Relaxed surfaces of Sr3TiNb3O13Ag8 (P-1)

Miller indices refer to the conventional cell with roughly a = 5.5 Å, b = 5.5 Å, c = 26.4 Å, alpha = 87.0°, beta = 87.0°, gamma = 90.0°. A slab's termination, or an adsorbate's site, needn't be the most stable one. Unless it was free, the lattice is the bulk crystal's, which may come from another functional.

A (001) slab (16 Ag, 6 Nb, 26 O, 6 Sr and 2 Ti atoms), relaxed in r2SCAN+rVV10 with the first 36 atoms held:
56
Lattice="5.5445 0 0 0.008 5.5404 0 0 0 39.8317" pbc="T T F"
Ti 5.544 0.004 13.68
O 3.959 1.173 13.803
O 1.172 1.59 13.802
Nb 2.776 2.774 13.756
O 4.379 3.96 13.802
O 1.592 4.377 13.802
O -0.001 0.004 15.78
Sr 2.771 0.004 15.773
O 2.775 2.775 15.768
Sr 5.548 2.775 15.774
O 1.603 1.189 17.746
O 4.36 1.606 17.745
O 1.191 3.943 17.745
O 3.948 4.36 17.745
Nb 5.543 0.005 17.791
Ti 2.775 2.775 17.867
O 5.543 0.005 19.707
O 2.775 2.775 19.68
Sr 2.771 0.005 19.918
Sr 5.547 2.775 19.918
O 1.378 1.4 21.653
O 4.15 1.38 21.652
O 4.173 4.15 21.653
O 1.401 4.169 21.652
Nb 5.543 0.005 22.068
Nb 2.775 2.775 22.067
O 5.543 0.004 23.847
O 2.775 2.774 23.844
Ag 1.403 0.002 25.735
Ag 4.138 0.003 25.734
Ag 1.37 2.773 25.734
Ag 4.179 2.772 25.735
Ag 0.008 1.399 27.848
Ag 2.766 1.382 27.847
Ag 2.784 4.169 27.847
Ag 5.542 4.152 27.848
O 0 0.001 7.576
O 2.775 2.772 7.577
Nb 5.543 0.002 9.272
Nb 2.775 2.773 9.273
O 1.391 1.382 9.818
O 4.164 1.392 9.82
O 1.386 4.154 9.821
O 4.159 4.163 9.818
Sr 2.771 0.003 11.531
Sr 5.547 2.773 11.531
O 5.543 0.004 11.898
O 2.775 2.773 11.871
Ag 1.38 0.005 29.999
Ag 4.162 0.006 29.999
Ag 1.394 2.777 29.999
Ag 4.156 2.775 29.999
Ag 2.772 1.391 32.118
Ag 5.545 1.391 32.118
Ag 2.777 4.16 32.118
Ag 5.549 4.162 32.118

A (1-10) slab (48 Ag, 18 Nb, 78 O, 18 Sr and 6 Ti atoms), relaxed in r2SCAN+rVV10 with the first 56 atoms held:
168
Lattice="7.8438 0 0 1.9635 26.3185 0 0 0 26.1973" pbc="T T F"
Sr 0.001 -0.001 11.629
Sr 3.923 0 11.629
O 2.257 1.971 11.617
O 5.589 1.971 11.641
Sr 3.923 4.144 11.629
Sr 7.845 4.144 11.629
O 1.949 5.878 11.629
O 5.898 5.878 11.629
O 3.94 20.44 11.628
O 7.834 20.44 11.628
Sr 1.965 22.174 11.628
Sr 5.887 22.174 11.628
O 3.631 24.347 11.64
O 8.143 24.347 11.616
Ag 0.968 9.96 12.596
Ag 4.89 9.96 12.596
Ag 2.955 12.074 12.607
Ag 6.877 12.073 12.607
Ag 4.918 14.244 12.606
Ag 8.84 14.244 12.606
Ag 2.935 16.357 12.592
Ag 6.857 16.357 12.592
O 7.835 1.971 13.293
O 5.877 24.346 13.292
O 1.964 0.005 13.587
Nb 1.964 2.017 13.586
Ti 5.886 2.093 13.587
O 1.964 3.933 13.587
O 5.886 3.906 13.587
O 3.925 5.879 13.574
O 7.846 5.879 13.601
Nb 1.964 6.294 13.587
Nb 5.886 6.292 13.587
O 1.963 8.073 13.588
O 5.885 8.07 13.588
O 3.928 18.247 13.586
O 7.85 18.244 13.585
Nb 3.927 20.025 13.586
Nb 7.849 20.023 13.586
O 1.967 20.438 13.573
O 5.888 20.439 13.6
O 3.927 22.411 13.586
O 7.849 22.384 13.586
Ti 3.927 24.225 13.587
Nb 7.849 24.3 13.587
O 7.849 26.312 13.586
O 3.936 1.971 13.881
O 1.978 24.346 13.88
Ag 2.956 9.96 14.581
Ag 6.878 9.96 14.581
Ag 0.973 12.073 14.567
Ag 4.895 12.073 14.567
Ag 2.936 14.244 14.566
Ag 6.858 14.244 14.566
Ag 4.923 16.357 14.577
Ag 8.845 16.357 14.577
O 1.717 1.963 7.72
O 6.134 1.952 7.693
O 4.175 24.367 7.692
O 7.603 24.357 7.72
O 1.962 5.711 7.806
O 5.873 5.685 7.807
O 3.915 20.633 7.807
O 7.847 20.607 7.805
Sr 0.018 0.085 7.897
Sr 3.893 4.214 7.921
Sr 7.871 4.155 7.897
Sr 1.935 22.104 7.921
Sr 5.913 22.163 7.896
Sr 5.903 26.233 7.897
Ag 0.985 10.106 8.624
Ag 4.907 10.104 8.624
Ag 2.973 12.132 8.617
Ag 6.894 12.132 8.617
Ag 4.934 14.184 8.616
Ag 8.857 14.184 8.616
Ag 2.949 16.212 8.621
Ag 6.87 16.21 8.623
O 3.916 1.964 9.384
O 5.888 8.141 9.45
O 3.929 18.177 9.448
O 1.958 24.354 9.384
Ti 1.956 2.08 9.544
O 1.959 8.143 9.472
O 7.844 18.174 9.471
Ti 7.841 24.238 9.544
Nb 5.884 2.03 9.593
Nb 1.956 6.332 9.569
Nb 5.889 6.329 9.557
Nb 3.931 19.988 9.556
Nb 7.842 19.985 9.568
Nb 3.926 24.288 9.593
O 1.959 0 9.686
O 5.881 0 9.686
O 1.954 3.892 9.73
O 5.889 3.92 9.746
O 3.921 5.908 9.738
O 7.843 5.91 9.723
O 1.962 20.41 9.737
O 5.885 20.408 9.722
O 3.931 22.398 9.746
O 7.84 22.426 9.729
O 7.85 1.937 9.915
O 5.892 24.381 9.914
Ag 2.955 9.923 10.627
Ag 6.876 9.919 10.626
Ag 0.976 12.06 10.632
Ag 4.898 12.059 10.632
Ag 2.939 14.257 10.631
Ag 6.86 14.257 10.631
Ag 4.918 16.399 10.623
Ag 8.842 16.394 10.624
Sr 3.949 0.026 15.612
O 1.673 1.98 15.603
O 6.19 2.011 15.591
Sr 3.938 4.075 15.588
Sr 7.875 4.117 15.559
O 1.99 5.925 15.611
O 5.884 5.896 15.628
O 3.926 20.421 15.627
O 7.876 20.392 15.61
Sr 1.979 22.242 15.587
Sr 5.916 22.201 15.557
O 4.231 24.305 15.591
O 7.559 24.337 15.603
Sr 1.991 26.292 15.612
Ag 0.958 9.984 16.549
Ag 4.877 9.996 16.541
Ag 2.92 16.32 16.537
Ag 6.844 16.337 16.545
Ag 2.931 12.074 16.583
Ag 6.857 12.065 16.585
Ag 8.813 14.247 16.583
Ag 4.9 14.253 16.583
O 3.913 1.946 17.279
O 1.954 24.37 17.279
Ti 1.982 2.053 17.414
Ti 7.867 24.264 17.414
O 5.877 0.011 17.513
Nb 5.985 1.967 17.456
O 1.981 3.855 17.539
Nb 5.896 6.024 17.519
Nb 1.978 6.056 17.493
Nb 3.938 20.295 17.518
Nb 7.864 20.262 17.492
O 7.867 22.462 17.54
Nb 4.026 24.35 17.455
O 3.918 26.305 17.513
O 7.873 5.716 17.629
O 5.915 20.602 17.627
O 5.874 3.872 17.684
O 3.933 5.742 17.663
O 1.974 20.576 17.66
O 3.916 22.445 17.686
O 7.86 1.922 17.778
O 5.902 24.395 17.777
O 1.997 7.731 18.075
O 7.883 18.589 18.077
O 5.956 7.674 18.161
O 3.997 18.647 18.164
Ag 2.904 9.942 18.477
Ag 6.811 9.911 18.47
Ag 4.852 16.41 18.466
Ag 8.792 16.381 18.474
Ag 0.933 12.074 18.572
Ag 4.865 12.076 18.57
Ag 2.903 14.243 18.569
Ag 6.818 14.249 18.571

A (110) slab (48 Ag, 18 Nb, 78 O, 18 Sr and 6 Ti atoms), relaxed in r2SCAN+rVV10 with the first 56 atoms held:
168
Lattice="7.8325 0 0 0.0022 26.3917 0 0 0 26.2165" pbc="T T F"
O 3.912 8.486 11.611
O 7.828 8.489 11.611
Nb 3.912 6.713 11.744
Nb 7.829 6.715 11.744
O 5.858 2.382 11.771
O 1.954 6.299 11.761
O 5.87 6.301 11.788
O 3.912 4.334 11.921
O 7.829 4.36 11.919
Ag 0.992 16.822 11.965
Ag 4.908 16.822 11.964
Nb 7.829 2.45 12.062
Ti 3.912 2.525 12.056
Ag 2.934 14.715 12.121
Ag 6.85 14.715 12.121
O 1.944 24.842 12.065
O 3.912 0.432 12.212
O 7.828 0.444 12.212
Ag 0.976 12.552 12.303
Ag 4.892 12.552 12.303
O 1.966 2.425 12.36
Ti 7.83 24.742 12.368
Nb 3.914 24.817 12.362
Ag 2.918 10.445 12.459
Ag 6.835 10.445 12.46
O 3.914 22.907 12.505
O 7.83 22.933 12.503
O 5.872 20.966 12.636
Nb 3.914 20.552 12.681
Nb 7.83 20.554 12.68
O 1.955 20.968 12.663
O 5.884 24.886 12.653
O 3.914 18.778 12.813
O 7.83 18.781 12.813
O 0.008 6.447 13.73
O 3.897 6.447 13.73
Sr 1.953 4.716 13.859
Sr 5.869 4.716 13.859
Ag 2.922 16.97 13.945
Ag 6.838 16.97 13.945
O 4.204 2.549 14.01
O 7.533 2.551 14.032
Ag 0.976 14.863 14.099
Ag 4.892 14.863 14.099
Sr 1.952 0.584 14.168
Sr 5.869 0.583 14.167
Ag 2.931 12.696 14.236
Ag 6.847 12.696 14.236
O 0.29 25.008 14.303
O 3.619 25.01 14.325
Ag 0.985 10.588 14.39
Ag 4.901 10.588 14.39
Sr 1.954 22.842 14.476
Sr 5.87 22.843 14.476
O 3.926 21.112 14.605
O 7.815 21.112 14.605
O 1.915 6 7.641
O 5.839 6.016 7.605
O 3.808 8.079 7.656
O 7.74 8.091 7.668
O 1.948 2.074 7.852
Nb 3.885 6.341 7.905
Nb 7.794 6.353 7.91
O 3.92 4.033 8.001
O 7.813 4.022 8.059
Ag 6.842 14.449 8.101
Ag 2.921 14.452 8.099
Ag 0.933 16.627 8.085
Ag 4.868 16.606 8.083
Nb 3.813 2.139 8.219
Ti 7.818 2.237 8.24
O 0.073 18.86 8.189
O 5.884 24.611 8.162
O 0.038 0.13 8.306
O 3.929 0.161 8.32
Ag 2.995 10.192 8.341
Ag 6.909 10.2 8.342
Ag 1.011 12.312 8.264
Ag 4.924 12.313 8.264
O 3.999 18.822 8.256
O 5.891 2.111 8.354
O 0.056 22.666 8.408
Nb 7.745 24.588 8.498
O 2.006 20.823 8.588
O 5.907 20.835 8.615
O 3.954 22.694 8.553
Ti 3.909 24.511 8.552
Nb 0.022 20.546 8.738
O 1.998 24.605 8.683
Nb 3.934 20.522 8.762
O 3.911 6.137 9.764
O 7.794 6.152 9.768
Sr 5.848 4.347 9.879
Sr 1.926 4.391 9.897
Ag 6.833 16.645 10.012
Ag 2.917 16.653 10.003
O 0.293 2.25 10.055
O 3.598 2.262 10.079
Ag 0.973 14.58 10.105
Ag 4.884 14.574 10.107
Sr 1.934 0.258 10.194
Sr 5.853 0.32 10.179
Ag 2.947 12.388 10.245
Ag 6.866 12.39 10.246
Ag 1.019 10.33 10.368
Ag 4.934 10.333 10.369
O 4.225 24.699 10.354
O 7.535 24.672 10.364
Sr 1.963 22.621 10.519
O 0.033 20.797 10.621
O 3.921 20.765 10.637
Sr 5.864 22.582 10.556
O 1.953 6.632 15.618
O 5.87 6.623 15.603
O 3.919 8.878 15.641
O 7.831 8.879 15.623
O 1.947 2.646 15.73
Nb 0.004 7.065 15.729
Nb 3.91 7.063 15.738
O 0.008 4.619 15.776
O 3.902 4.644 15.758
Ag 0.987 17.198 15.901
Ag 4.906 17.192 15.899
Nb 3.91 2.767 16.045
O 5.866 25.171 16.021
O 3.92 0.735 16.108
O 7.825 0.734 16.108
Ti 0.001 2.822 16.091
Ag 2.932 15.073 16.068
Ag 6.85 15.073 16.068
Ag 0.977 12.894 16.212
Ag 4.894 12.895 16.213
O 5.877 2.725 16.26
O 7.83 23.211 16.337
Nb 7.829 25.109 16.344
O 3.919 23.24 16.352
Ti 3.919 25.062 16.398
Ag 2.919 10.8 16.521
Ag 6.834 10.8 16.52
O 1.958 21.242 16.5
O 5.874 21.243 16.514
O 1.963 25.196 16.55
Nb 3.925 20.84 16.699
Nb 7.831 20.843 16.71
O 3.93 19.039 16.937
O 0.012 19.042 16.958
Sr 5.895 5.086 17.545
O 3.915 6.578 17.542
O 7.819 6.602 17.542
Sr 1.925 5.029 17.574
Sr 5.853 0.787 17.895
Sr 1.936 0.956 17.884
O 0.241 2.84 17.918
O 3.661 2.831 17.947
Ag 2.918 17.197 17.913
Ag 6.833 17.196 17.916
Ag 0.99 15.208 18.111
Ag 4.905 15.207 18.111
Ag 2.944 13.209 18.226
Ag 6.862 13.21 18.227
Sr 1.983 23.074 18.186
Sr 5.845 23.133 18.206
O 4.156 25.313 18.211
O 7.582 25.323 18.238
O 0.002 21.611 18.409
O 3.907 21.586 18.413
Ag 0.987 11.292 18.484
Ag 4.905 11.294 18.485

A (111) slab (48 Ag, 18 Nb, 78 O, 18 Sr and 6 Ti atoms), relaxed in r2SCAN+rVV10 with the first 56 atoms held:
168
Lattice="7.8325 0 0 3.9214 26.3913 0 0 0 26.2131" pbc="T T F"
O 3.914 17.612 11.611
O 7.83 17.615 11.611
Nb 3.914 19.386 11.743
Nb 7.83 19.388 11.743
O 5.872 19.802 11.76
O 9.788 19.8 11.787
O 9.777 23.72 11.769
O 3.914 21.741 11.918
O 7.83 21.768 11.92
Ag 4.901 9.279 11.957
Ag 8.818 9.279 11.957
O 1.939 1.26 12.062
Ag 2.931 11.387 12.117
Ag 6.847 11.386 12.117
Ti 7.83 23.576 12.054
Nb 3.914 23.652 12.06
O 3.914 25.658 12.209
O 7.83 25.67 12.21
Ag 4.892 13.55 12.303
Ag 8.809 13.55 12.303
Nb 3.91 1.285 12.36
Ti 7.825 1.36 12.365
O 5.884 23.676 12.358
O 3.909 3.195 12.502
O 7.825 3.168 12.5
Ag 2.922 15.657 12.463
Ag 6.838 15.657 12.463
O 5.868 5.136 12.633
O 5.879 1.216 12.65
O 1.951 5.134 12.66
Nb 3.91 5.55 12.677
Nb 7.826 5.548 12.677
O 3.909 7.324 12.809
O 7.825 7.321 12.808
O 3.926 19.655 13.73
O 7.815 19.655 13.729
Ag 2.915 9.132 13.938
Ag 6.832 9.132 13.937
Sr 5.87 21.386 13.858
Sr 9.787 21.385 13.858
O 3.619 23.551 14.03
O 8.123 23.553 14.008
Ag 4.889 11.24 14.095
Ag 8.806 11.239 14.095
Ag 2.931 13.406 14.236
Ag 6.847 13.406 14.236
Sr 5.871 25.518 14.165
Sr 9.787 25.518 14.166
O 0.285 1.094 14.3
O 3.614 1.093 14.323
Ag 4.905 15.513 14.393
Ag 8.821 15.513 14.393
Sr 1.95 3.26 14.473
Sr 5.866 3.259 14.473
O 3.921 4.99 14.602
O 7.811 4.99 14.601
O 5.831 20.101 7.64
O 9.755 20.087 7.605
O 3.822 18.011 7.665
O 7.725 18.022 7.655
Nb 3.877 19.75 7.909
Nb 7.801 19.76 7.905
O 5.865 24.029 7.852
O 7.834 22.069 8.001
Ag 4.863 9.499 8.077
Ag 8.763 9.477 8.079
Ag 2.919 11.653 8.096
Ag 6.84 11.654 8.097
O 3.898 22.079 8.057
O 5.877 1.494 8.159
O 7.896 7.243 8.188
O 3.995 7.28 8.249
Ti 3.902 23.864 8.238
Nb 7.73 23.962 8.217
Ag 4.927 13.791 8.263
Ag 8.84 13.792 8.263
Ag 2.995 15.904 8.344
Ag 6.912 15.911 8.343
O 7.847 25.94 8.317
O 3.952 25.971 8.305
O 7.883 3.436 8.408
O 9.807 23.989 8.351
Nb 7.739 1.514 8.496
Ti 3.903 1.591 8.549
O 3.946 3.408 8.554
O 1.999 5.282 8.584
O 5.9 5.265 8.611
O 1.991 1.495 8.679
Nb 7.846 5.556 8.735
Nb 3.927 5.582 8.758
O 3.879 19.949 9.768
O 7.828 19.964 9.763
Sr 5.844 21.711 9.895
Sr 9.765 21.754 9.878
Ag 2.912 9.452 9.998
Ag 6.828 9.457 10.005
Ag 4.883 11.528 10.103
Ag 8.802 11.523 10.101
O 7.516 23.84 10.077
O 4.21 23.851 10.054
Ag 2.948 13.713 10.245
Ag 6.865 13.714 10.245
Sr 5.852 25.843 10.192
Sr 9.771 25.782 10.177
O 4.219 1.402 10.351
O 7.528 1.43 10.361
Ag 4.937 15.77 10.37
Ag 8.852 15.771 10.37
Sr 1.957 3.482 10.515
Sr 5.857 3.52 10.552
O 3.916 5.34 10.634
O 7.859 5.305 10.618
O 3.914 17.223 15.622
O 7.838 17.224 15.641
O 5.871 19.468 15.617
O 9.788 19.48 15.602
Nb 3.921 19.037 15.728
Nb 7.828 19.039 15.738
O 5.865 23.459 15.729
O 3.928 21.484 15.775
O 7.818 21.458 15.757
Ag 4.902 8.907 15.892
Ag 8.814 8.902 15.894
O 5.861 0.934 16.019
Nb 7.829 23.335 16.043
Ag 2.93 11.027 16.064
Ag 6.847 11.027 16.064
Ti 3.92 23.28 16.09
O 3.909 25.368 16.107
O 7.842 25.368 16.106
Ag 4.894 13.206 16.212
Ag 8.809 13.205 16.211
Nb 7.825 0.993 16.342
O 3.912 2.863 16.348
O 7.828 2.891 16.334
O 9.795 23.375 16.259
Ti 3.915 1.04 16.395
O 1.958 0.904 16.548
O 1.954 4.86 16.497
O 5.87 4.856 16.511
Ag 2.92 15.301 16.523
Ag 6.836 15.301 16.522
Nb 3.921 5.261 16.697
Nb 7.827 5.258 16.707
O 3.928 7.062 16.933
O 7.839 7.059 16.954
O 3.905 19.5 17.542
O 7.833 19.524 17.541
Sr 9.813 21.016 17.544
Sr 5.843 21.073 17.574
Ag 2.914 8.902 17.906
Ag 6.828 8.904 17.911
O 4.16 23.263 17.917
O 7.579 23.272 17.945
Sr 5.855 25.147 17.882
Sr 9.772 25.316 17.893
Ag 4.903 10.892 18.107
Ag 8.82 10.89 18.107
O 4.152 0.791 18.209
O 7.576 0.781 18.236
Sr 1.979 3.027 18.184
Sr 5.84 2.968 18.205
Ag 2.943 12.889 18.224
Ag 6.861 12.888 18.225
O 3.903 4.515 18.41
O 7.83 4.491 18.407
Ag 4.904 14.804 18.486
Ag 8.82 14.805 18.485
